Relaxed structures from a DFT study of TiCp2 adsorbed on Al-terminated Al3Ti(110)

They can include metastable forms and reference structures, such as a clean host or a free molecule. Learned potentials proposed many of the starting structures, and made any amorphous part.

A slab (Al88C10H10Ti25), relaxed in rev-vdW-DF2 with the first 64 atoms held:
133
Lattice="13.8447 0 0 -3.1364 13.4847 0 0 0 27.5" pbc="T T F"
Al 2.4 0.843 6
Al 9.322 0.843 6
Al 0.277 2.528 6
Al 7.2 2.528 6
Al 5.077 4.214 6
Al 11.999 4.214 6
Al 2.954 5.9 6
Al 9.877 5.9 6
Al 0.832 7.585 6
Al 7.754 7.585 6
Al -1.291 9.271 6
Al 5.631 9.271 6
Al 3.509 10.956 6
Al 10.431 10.956 6
Al 1.386 12.642 6
Al 8.309 12.642 6
Al 0 0 7.355
Ti 6.922 0 7.355
Al 4.8 1.686 7.355
Ti 11.722 1.686 7.355
Ti 2.677 3.371 7.355
Al 9.599 3.371 7.355
Al 0.554 5.057 7.355
Ti 7.477 5.057 7.355
Ti -1.568 6.742 7.355
Al 5.354 6.742 7.355
Ti 3.232 8.428 7.355
Al 10.154 8.428 7.355
Al 1.109 10.114 7.355
Ti 8.031 10.114 7.355
Ti -1.014 11.799 7.355
Al 5.909 11.799 7.355
Al 2.4 0.843 8.71
Al 9.322 0.843 8.71
Al 0.277 2.528 8.71
Al 7.2 2.528 8.71
Al 5.077 4.214 8.71
Al 11.999 4.214 8.71
Al 2.954 5.9 8.71
Al 9.877 5.9 8.71
Al 0.832 7.585 8.71
Al 7.754 7.585 8.71
Al -1.291 9.271 8.71
Al 5.631 9.271 8.71
Al 3.509 10.956 8.71
Al 10.431 10.956 8.71
Al 1.386 12.642 8.71
Al 8.309 12.642 8.71
Ti 0 0 10.066
Al 6.922 0 10.066
Ti 4.8 1.686 10.066
Al 11.722 1.686 10.066
Al 2.677 3.371 10.066
Ti 9.599 3.371 10.066
Ti 0.554 5.057 10.066
Al 7.477 5.057 10.066
Al -1.568 6.742 10.066
Ti 5.354 6.742 10.066
Al 3.232 8.428 10.066
Ti 10.154 8.428 10.066
Ti 1.109 10.114 10.066
Al 8.031 10.114 10.066
Al -1.014 11.799 10.066
Ti 5.909 11.799 10.066
Al 2.4 0.849 11.409
Al 9.321 0.841 11.41
Al 0.279 2.526 11.417
Al 7.204 2.53 11.409
Al 5.083 4.221 11.418
Al 12 4.209 11.408
Al 2.955 5.904 11.407
Al 9.882 5.891 11.39
Al 0.822 7.566 11.428
Al 7.754 7.579 11.428
Al -1.315 9.256 11.432
Al 5.625 9.274 11.422
Al 3.52 10.973 11.413
Al 10.425 10.954 11.407
Al 8.31 12.64 11.413
Al 1.391 12.668 11.432
Al 1.097 10.121 12.695
Ti 6.929 0.016 12.759
Ti 11.726 1.68 12.781
Ti 2.686 3.383 12.787
Ti 7.491 5.052 12.763
Ti 12.27 6.727 12.761
Ti 3.203 8.459 12.803
Ti 8.02 10.098 12.775
Ti -1.004 11.79 12.814
Al 5.38 6.789 12.947
Al 0.005 0 12.968
Al 4.798 1.673 12.985
Al 9.605 3.359 12.961
Al 0.562 5.076 12.983
Al 10.159 8.427 12.996
Al 5.887 11.782 12.981
Al 2.969 5.903 14.045
Al 9.89 5.878 14.019
Al 10.406 10.954 14.044
Al 9.323 0.839 14.061
Al 2.396 0.866 14.052
Al 0.278 2.532 14.063
Al 7.205 2.535 14.058
Al 5.103 4.231 14.063
Al 12.008 4.207 14.055
Al 0.832 7.618 14.108
Al -1.257 9.289 14.11
Al 3.457 10.963 14.073
Al 1.374 12.616 14.115
Al 8.304 12.638 14.053
Al 7.775 7.575 14.204
Al 5.651 9.305 14.186
Ti 1.135 10.104 15.335
H 5.236 7.181 16.309
C 6.032 7.92 16.388
C 7.431 7.638 16.453
C 5.866 9.327 16.51
H 7.841 6.646 16.647
C 8.107 8.887 16.69
H 4.913 9.83 16.673
C 7.162 9.905 16.714
H 9.185 9.007 16.788
H 7.365 10.968 16.828
C -0.094 10.255 17.322
H -1.174 10.376 17.313
C 0.864 11.309 17.317
H 0.645 12.373 17.321
H 0.164 8.029 17.407
H 2.8 8.573 17.42
C 0.611 9.019 17.378
C 1.999 9.309 17.405
C 2.162 10.719 17.37
H 3.102 11.263 17.412

A slab (Al88C10H10Ti25, net moment 1 μB), relaxed in rev-vdW-DF2 with the first 64 atoms held:
133
Lattice="13.8447 0 0 -3.1364 13.4847 0 0 0 27.5" pbc="T T F"
Al 2.4 0.843 6
Al 9.322 0.843 6
Al 0.277 2.528 6
Al 7.2 2.528 6
Al 5.077 4.214 6
Al 11.999 4.214 6
Al 2.954 5.9 6
Al 9.877 5.9 6
Al 0.832 7.585 6
Al 7.754 7.585 6
Al -1.291 9.271 6
Al 5.631 9.271 6
Al 3.509 10.956 6
Al 10.431 10.956 6
Al 1.386 12.642 6
Al 8.309 12.642 6
Al 0 0 7.355
Ti 6.922 0 7.355
Al 4.8 1.686 7.355
Ti 11.722 1.686 7.355
Ti 2.677 3.371 7.355
Al 9.599 3.371 7.355
Al 0.554 5.057 7.355
Ti 7.477 5.057 7.355
Ti -1.568 6.742 7.355
Al 5.354 6.742 7.355
Ti 3.232 8.428 7.355
Al 10.154 8.428 7.355
Al 1.109 10.114 7.355
Ti 8.031 10.114 7.355
Ti -1.014 11.799 7.355
Al 5.909 11.799 7.355
Al 2.4 0.843 8.71
Al 9.322 0.843 8.71
Al 0.277 2.528 8.71
Al 7.2 2.528 8.71
Al 5.077 4.214 8.71
Al 11.999 4.214 8.71
Al 2.954 5.9 8.71
Al 9.877 5.9 8.71
Al 0.832 7.585 8.71
Al 7.754 7.585 8.71
Al -1.291 9.271 8.71
Al 5.631 9.271 8.71
Al 3.509 10.956 8.71
Al 10.431 10.956 8.71
Al 1.386 12.642 8.71
Al 8.309 12.642 8.71
Ti 0 0 10.066
Al 6.922 0 10.066
Ti 4.8 1.686 10.066
Al 11.722 1.686 10.066
Al 2.677 3.371 10.066
Ti 9.599 3.371 10.066
Ti 0.554 5.057 10.066
Al 7.477 5.057 10.066
Al -1.568 6.742 10.066
Ti 5.354 6.742 10.066
Al 3.232 8.428 10.066
Ti 10.154 8.428 10.066
Ti 1.109 10.114 10.066
Al 8.031 10.114 10.066
Al -1.014 11.799 10.066
Ti 5.909 11.799 10.066
Al 2.401 0.842 11.414
Al 9.322 0.842 11.389
Al 0.276 2.525 11.412
Al 7.202 2.531 11.419
Al 5.078 4.218 11.414
Al 11.996 4.213 11.412
Al 2.952 5.897 11.388
Al 9.876 5.902 11.415
Al 0.829 7.582 11.392
Al 7.753 7.586 11.407
Al -1.287 9.273 11.414
Al 10.433 10.959 11.418
Al 1.387 12.642 11.408
Al 8.309 12.642 11.396
Al 5.624 9.27 11.493
Al 3.509 10.949 11.494
Ti 6.928 0.014 12.777
Ti 11.722 1.687 12.775
Ti 2.674 3.365 12.773
Ti 7.473 5.065 12.787
Ti 12.272 6.74 12.774
Ti 3.208 8.399 12.756
Ti 8.044 10.124 12.777
Ti -1.006 11.798 12.788
Al 0.534 5.032 12.944
Al 5.897 11.786 12.912
Al 0.012 0.004 12.955
Al 4.802 1.689 12.961
Al 9.602 3.39 12.951
Al 5.354 6.77 12.972
Al 10.158 8.433 12.961
Al 1.136 10.121 12.976
Al 9.332 0.874 14.01
Al 2.93 5.862 14.006
Al 0.806 7.558 14.014
Al 8.322 12.654 14.024
Al 2.404 0.845 14.064
Al 0.274 2.521 14.064
Al 7.198 2.535 14.069
Al 5.071 4.216 14.058
Al 11.994 4.211 14.065
Al 9.879 5.905 14.065
Al 7.762 7.588 14.058
Al -1.287 9.267 14.059
Al 10.437 10.957 14.069
Al 1.391 12.649 14.06
Al 5.664 9.296 14.238
Al 3.526 10.985 14.24
H 6.018 12.351 15.583
H 4.026 7.246 15.92
H 1.896 8.926 16.062
C 5.889 11.962 16.589
C 3.754 7.873 16.765
C 2.638 8.756 16.84
H 7.599 10.531 16.773
Ti 4.581 10.054 16.934
C 6.72 10.995 17.215
H 4.064 13.051 17.282
C 4.854 12.331 17.486
C 4.463 7.955 17.992
C 2.663 9.382 18.114
H 5.371 7.41 18.24
H 1.951 10.12 18.476
C 6.178 10.742 18.5
C 5.029 11.573 18.669
C 3.777 8.87 18.829
H 6.569 10.041 19.233
H 4.396 11.615 19.551
H 4.07 9.151 19.837

A slab (Al88C10H10Ti25), relaxed in rev-vdW-DF2 with the first 64 atoms held:
133
Lattice="13.8447 0 0 -3.1364 13.4847 0 0 0 27.5" pbc="T T F"
Al 2.4 0.843 6
Al 9.322 0.843 6
Al 0.277 2.528 6
Al 7.2 2.528 6
Al 5.077 4.214 6
Al 11.999 4.214 6
Al 2.954 5.9 6
Al 9.877 5.9 6
Al 0.832 7.585 6
Al 7.754 7.585 6
Al -1.291 9.271 6
Al 5.631 9.271 6
Al 3.509 10.956 6
Al 10.431 10.956 6
Al 1.386 12.642 6
Al 8.309 12.642 6
Al 0 0 7.355
Ti 6.922 0 7.355
Al 4.8 1.686 7.355
Ti 11.722 1.686 7.355
Ti 2.677 3.371 7.355
Al 9.599 3.371 7.355
Al 0.554 5.057 7.355
Ti 7.477 5.057 7.355
Ti -1.568 6.742 7.355
Al 5.354 6.742 7.355
Ti 3.232 8.428 7.355
Al 10.154 8.428 7.355
Al 1.109 10.114 7.355
Ti 8.031 10.114 7.355
Ti -1.014 11.799 7.355
Al 5.909 11.799 7.355
Al 2.4 0.843 8.71
Al 9.322 0.843 8.71
Al 0.277 2.528 8.71
Al 7.2 2.528 8.71
Al 5.077 4.214 8.71
Al 11.999 4.214 8.71
Al 2.954 5.9 8.71
Al 9.877 5.9 8.71
Al 0.832 7.585 8.71
Al 7.754 7.585 8.71
Al -1.291 9.271 8.71
Al 5.631 9.271 8.71
Al 3.509 10.956 8.71
Al 10.431 10.956 8.71
Al 1.386 12.642 8.71
Al 8.309 12.642 8.71
Ti 0 0 10.066
Al 6.922 0 10.066
Ti 4.8 1.686 10.066
Al 11.722 1.686 10.066
Al 2.677 3.371 10.066
Ti 9.599 3.371 10.066
Ti 0.554 5.057 10.066
Al 7.477 5.057 10.066
Al -1.568 6.742 10.066
Ti 5.354 6.742 10.066
Al 3.232 8.428 10.066
Ti 10.154 8.428 10.066
Ti 1.109 10.114 10.066
Al 8.031 10.114 10.066
Al -1.014 11.799 10.066
Ti 5.909 11.799 10.066
Al 2.401 0.845 11.411
Al 9.321 0.843 11.419
Al 0.282 2.527 11.417
Al 7.198 2.531 11.411
Al 5.082 4.215 11.408
Al 12.007 4.209 11.403
Al 2.953 5.901 11.414
Al 0.837 7.585 11.385
Al 7.745 7.573 11.411
Al -1.286 9.276 11.383
Al 5.626 9.27 11.408
Al 3.507 10.964 11.395
Al 1.381 12.649 11.411
Al 8.305 12.641 11.405
Al 9.88 5.882 11.456
Al 10.427 10.967 11.457
Ti 6.921 0.007 12.78
Ti 11.725 1.681 12.782
Ti 2.683 3.383 12.787
Ti 7.48 5.052 12.762
Ti -1.566 6.749 12.789
Ti 3.226 8.446 12.753
Al 10.146 8.418 12.797
Ti 8.026 10.086 12.795
Ti -1.01 11.811 12.759
Al 5.364 6.761 12.923
Al 4.801 1.692 12.968
Al 9.611 3.388 12.986
Al 0.554 5.058 12.969
Al 1.103 10.131 12.969
Al 5.909 11.794 12.976
Al 10.706 13.465 12.989
Al 12.003 4.19 14.042
Al 0.867 7.598 13.996
Al -1.325 9.284 14.009
Al 3.489 10.976 14.021
Al 8.302 12.646 14.047
Al 2.394 0.846 14.057
Al 9.323 0.849 14.065
Al 0.283 2.527 14.063
Al 7.209 2.541 14.059
Al 5.087 4.223 14.055
Al 2.966 5.919 14.062
Al 7.774 7.575 14.136
Al 5.62 9.286 14.132
Al 1.378 12.654 14.06
Al 9.906 5.945 14.168
Al 10.413 10.915 14.152
Ti 10.222 8.436 15.544
H -1.109 6.694 16.221
H 6.124 6.583 16.25
C 6.441 7.621 16.33
H -0.598 9.355 16.275
H 4.493 8.702 16.409
C 5.581 8.755 16.36
C 7.759 8.071 16.637
C -1.504 8.861 16.633
C -1.717 7.455 16.704
C 6.383 9.901 16.672
H 6.019 10.925 16.756
C 7.7 9.484 16.864
H 8.532 7.371 16.959
H 8.527 10.143 17.121
C 11.306 9.507 17.375
C 10.969 7.226 17.476
H 11.222 10.577 17.549
H 10.549 6.252 17.716
C 10.475 8.492 17.906
H 9.602 8.651 18.533

A slab (Al88C10H10Ti25, net moment 1 μB), relaxed in rev-vdW-DF2 with the first 64 atoms held:
133
Lattice="13.8447 0 0 -3.1364 13.4847 0 0 0 27.5" pbc="T T F"
Al 2.4 0.843 6
Al 9.322 0.843 6
Al 0.277 2.528 6
Al 7.2 2.528 6
Al 5.077 4.214 6
Al 11.999 4.214 6
Al 2.954 5.9 6
Al 9.877 5.9 6
Al 0.832 7.585 6
Al 7.754 7.585 6
Al -1.291 9.271 6
Al 5.631 9.271 6
Al 3.509 10.956 6
Al 10.431 10.956 6
Al 1.386 12.642 6
Al 8.309 12.642 6
Al 0 0 7.355
Ti 6.922 0 7.355
Al 4.8 1.686 7.355
Ti 11.722 1.686 7.355
Ti 2.677 3.371 7.355
Al 9.599 3.371 7.355
Al 0.554 5.057 7.355
Ti 7.477 5.057 7.355
Ti -1.568 6.742 7.355
Al 5.354 6.742 7.355
Ti 3.232 8.428 7.355
Al 10.154 8.428 7.355
Al 1.109 10.114 7.355
Ti 8.031 10.114 7.355
Ti -1.014 11.799 7.355
Al 5.909 11.799 7.355
Al 2.4 0.843 8.71
Al 9.322 0.843 8.71
Al 0.277 2.528 8.71
Al 7.2 2.528 8.71
Al 5.077 4.214 8.71
Al 11.999 4.214 8.71
Al 2.954 5.9 8.71
Al 9.877 5.9 8.71
Al 0.832 7.585 8.71
Al 7.754 7.585 8.71
Al -1.291 9.271 8.71
Al 5.631 9.271 8.71
Al 3.509 10.956 8.71
Al 10.431 10.956 8.71
Al 1.386 12.642 8.71
Al 8.309 12.642 8.71
Ti 0 0 10.066
Al 6.922 0 10.066
Ti 4.8 1.686 10.066
Al 11.722 1.686 10.066
Al 2.677 3.371 10.066
Ti 9.599 3.371 10.066
Ti 0.554 5.057 10.066
Al 7.477 5.057 10.066
Al -1.568 6.742 10.066
Ti 5.354 6.742 10.066
Al 3.232 8.428 10.066
Ti 10.154 8.428 10.066
Ti 1.109 10.114 10.066
Al 8.031 10.114 10.066
Al -1.014 11.799 10.066
Ti 5.909 11.799 10.066
Al 2.399 0.842 11.391
Al 9.323 0.842 11.407
Al 0.277 2.529 11.394
Al 7.201 2.528 11.414
Al 5.076 4.21 11.412
Al 12.001 4.217 11.419
Al 2.951 5.898 11.412
Al 9.877 5.904 11.415
Al 0.83 7.587 11.414
Al 7.752 7.583 11.39
Al -1.292 9.272 11.409
Al 5.629 9.268 11.391
Al 3.512 10.958 11.414
Al 1.387 12.645 11.419
Al 10.424 10.955 11.493
Al 8.309 12.635 11.493
Ti 6.93 -0.001 12.787
Ti 11.728 1.702 12.776
Ti 2.677 3.372 12.776
Ti 7.474 5.051 12.773
Ti 12.273 6.75 12.787
Ti 3.226 8.425 12.774
Ti 8.008 10.085 12.756
Ti -1.003 11.809 12.778
Al 5.333 6.718 12.944
Al 10.697 13.472 12.909
Al 4.815 1.692 12.952
Al 9.602 3.377 12.961
Al 0.555 5.071 12.954
Al 10.154 8.456 12.977
Al 1.111 10.118 12.961
Al 5.934 11.806 12.971
Al 2.424 0.858 14.013
Al 0.285 2.548 14.021
Al 7.731 7.549 14.008
Al 5.604 9.242 14.012
Al 9.322 0.852 14.058
Al 7.202 2.533 14.064
Al 5.073 4.208 14.064
Al 11.998 4.221 14.068
Al 2.948 5.896 14.064
Al 9.872 5.903 14.059
Al 0.832 7.59 14.064
Al -1.286 9.278 14.061
Al 3.512 10.952 14.058
Al 1.392 12.642 14.069
Al 10.454 10.983 14.241
Al 8.323 12.681 14.236
H 0.424 0.308 15.572
H 8.665 9.003 15.98
H 6.591 10.757 15.998
C 0.109 0.064 16.583
C 8.385 9.662 16.798
C 7.301 10.586 16.804
H 12.164 1.377 16.854
Ti 9.288 11.814 16.934
H -1.513 12.021 17.19
C 12.838 0.625 17.258
C -2.394 12.61 17.436
C 9.05 9.755 18.048
C 7.302 11.249 18.059
H 9.928 9.187 18.347
H 6.604 12.023 18.372
C 12.762 0.007 18.531
C 10.709 12.568 18.642
C 8.368 10.72 18.831
H 12.012 0.204 19.293
H 10.927 11.943 19.504
H 8.632 11.023 19.841
